Relaxed surfaces of Ti10O13 (C2/m)

Miller indices refer to the conventional cell with roughly a = 9.5 Å, b = 4.2 Å, c = 12.4 Å, beta = 94.4°. A slab's termination, or an adsorbate's site, needn't be the most stable one. Unless it was free, the lattice is the bulk crystal's, which may come from another functional.

A (010) slab with H2O added as an adsorbate (2 H, 53 O and 40 Ti atoms), relaxed in r2SCAN+U with the first 23 atoms held:
95
Lattice="9.4434 0 0 -1.028 12.4478 0 0 0 21.0082" pbc="T T F"
O -0.125 4.742 5.919
O 8.526 7.701 5.914
O 3.696 12.445 5.851
O 4.858 9.624 6.046
O 7.455 1.071 6.121
O 1.043 1.814 6.05
O 3.553 2.823 6.053
O 7.366 10.628 6.051
O 0.956 11.368 6.11
Ti 2.797 0.843 6.187
Ti 5.492 1.989 6.206
Ti 8.603 2.751 6.214
O 6.669 3.716 6.166
Ti 1.757 3.805 6.18
Ti 6.65 8.634 6.177
O 1.731 8.717 6.158
Ti -0.194 9.688 6.209
Ti 2.912 10.447 6.195
Ti 5.619 11.602 6.189
Ti 7.526 5.558 6.336
O 2.409 5.754 6.314
O 5.993 6.684 6.311
Ti 0.871 6.878 6.338
Ti 0.817 1.855 8.148
Ti 3.874 2.893 8.127
Ti 4.548 9.543 8.141
Ti 7.601 10.602 8.14
O 0.005 0.001 8.192
Ti 7.616 0.879 8.199
O 2.782 1.043 8.217
O 1.913 3.732 8.209
Ti 6.44 3.804 8.221
O 4.714 4.793 8.227
Ti 2.896 5.703 8.197
Ti 5.534 6.738 8.234
O 3.707 7.642 8.219
Ti 1.982 8.632 8.225
O 6.511 8.713 8.204
O 0.06 9.594 8.234
O 5.629 11.399 8.215
Ti 0.803 11.563 8.177
O 5.739 1.827 8.276
O 8.361 2.855 8.253
O 7.39 5.674 8.318
O 1.047 6.768 8.327
O 2.672 10.614 8.254
O 1.027 1.837 10.242
O 2.69 5.694 10.222
O 5.784 6.754 10.226
O 7.525 1.057 10.334
O 3.645 2.838 10.278
O 6.656 3.738 10.322
Ti 1.735 3.807 10.335
O 0.032 4.815 10.324
Ti 7.66 5.716 10.256
Ti 0.831 6.79 10.298
O 8.426 7.676 10.316
Ti 6.651 8.659 10.32
O 1.743 8.753 10.311
O 4.752 9.567 10.27
O 7.386 10.629 10.272
O 0.9 11.402 10.308
Ti 2.868 0.887 10.363
Ti 5.544 1.824 10.398
Ti 8.62 2.916 10.387
Ti -0.205 9.562 10.353
Ti 2.855 10.527 10.378
Ti 5.497 11.558 10.357
O 3.634 12.413 10.38
Ti 2.956 5.64 12.121
O 7.272 5.747 12.219
O 1.344 6.807 12.198
Ti 5.795 6.854 12.224
Ti 3.92 2.803 12.318
Ti 6.539 3.808 12.344
Ti 7.608 10.531 12.308
Ti 7.461 0.86 12.358
O 2.712 1.129 12.425
Ti 0.863 2.175 12.369
O 2.056 3.849 12.387
O 6.508 8.765 12.389
O -0.013 9.643 12.418
Ti 4.567 9.751 12.436
Ti 0.813 11.628 12.354
O 5.773 1.834 12.504
O 8.338 2.802 12.466
O 2.585 10.415 12.456
O 5.701 11.443 12.451
O 4.715 4.723 12.632
O 9.352 0.015 12.661
Ti 1.653 8.647 12.739
O 3.968 7.535 12.912
H 3.578 7.632 13.822
O 2.255 8.364 14.581
H 1.729 8.213 15.366

A (010) slab (52 O and 40 Ti atoms), relaxed in r2SCAN+U with the first 23 atoms held:
92
Lattice="9.4434 0 0 -1.028 12.4478 0 0 0 21.0082" pbc="T T F"
O -0.125 4.742 5.919
O 8.526 7.701 5.914
O 3.696 12.445 5.851
O 4.858 9.624 6.046
O 7.455 1.071 6.121
O 1.043 1.814 6.05
O 3.553 2.823 6.053
O 7.366 10.628 6.051
O 0.956 11.368 6.11
Ti 2.797 0.843 6.187
Ti 5.492 1.989 6.206
Ti 8.603 2.751 6.214
O 6.669 3.716 6.166
Ti 1.757 3.805 6.18
Ti 6.65 8.634 6.177
O 1.731 8.717 6.158
Ti -0.194 9.688 6.209
Ti 2.912 10.447 6.195
Ti 5.619 11.602 6.189
Ti 7.526 5.558 6.336
O 2.409 5.754 6.314
O 5.993 6.684 6.311
Ti 0.871 6.878 6.338
Ti 0.811 1.855 8.147
Ti 3.868 2.897 8.128
Ti 4.543 9.543 8.122
Ti 7.604 10.598 8.139
Ti 7.616 0.876 8.19
O 2.777 1.045 8.216
O 1.903 3.728 8.207
Ti 6.435 3.807 8.219
O 4.709 4.792 8.223
Ti 2.883 5.707 8.209
Ti 5.525 6.732 8.222
O 3.701 7.647 8.215
Ti 1.982 8.636 8.207
O 6.509 8.715 8.203
O 5.631 11.397 8.215
Ti 0.805 11.563 8.178
O -1.021 12.445 8.193
O 5.737 1.831 8.271
O 8.355 2.851 8.254
O 7.376 5.668 8.325
O 1.041 6.778 8.328
O 0.061 9.596 8.251
O 2.675 10.614 8.263
O 1.017 1.826 10.239
O 2.659 5.676 10.213
O 5.758 6.771 10.205
O 4.69 0.001 10.343
O 7.512 1.043 10.326
O 3.639 2.847 10.28
O 6.636 3.729 10.329
Ti 1.713 3.797 10.335
O -0.007 4.794 10.315
Ti 7.617 5.712 10.295
Ti 0.793 6.736 10.314
O 8.414 7.661 10.305
Ti 6.688 8.628 10.313
O 1.798 8.736 10.319
O 4.771 9.58 10.272
O 7.388 10.598 10.27
O 0.921 11.408 10.314
Ti 5.505 11.563 10.343
Ti 2.866 0.897 10.36
Ti 5.543 1.844 10.394
Ti 8.603 2.897 10.394
Ti -0.17 9.553 10.389
Ti 2.887 10.593 10.392
Ti 2.909 5.658 12.138
O 7.176 5.76 12.213
O 1.275 6.724 12.188
Ti 5.626 6.855 12.204
Ti 7.446 0.804 12.349
Ti 3.899 2.807 12.321
Ti 1.902 8.649 12.346
Ti 4.515 9.673 12.316
Ti 7.646 10.461 12.317
O 2.699 1.125 12.42
Ti 0.839 2.158 12.363
O 2.029 3.831 12.386
Ti 6.511 3.808 12.356
O 6.47 8.732 12.365
O 5.669 11.361 12.416
Ti 0.839 11.614 12.352
O 5.767 1.813 12.489
O 8.305 2.763 12.477
O 0.11 9.608 12.467
O 2.633 10.627 12.471
O 4.675 4.748 12.648
O 3.804 7.668 12.62
O 8.333 12.433 12.66
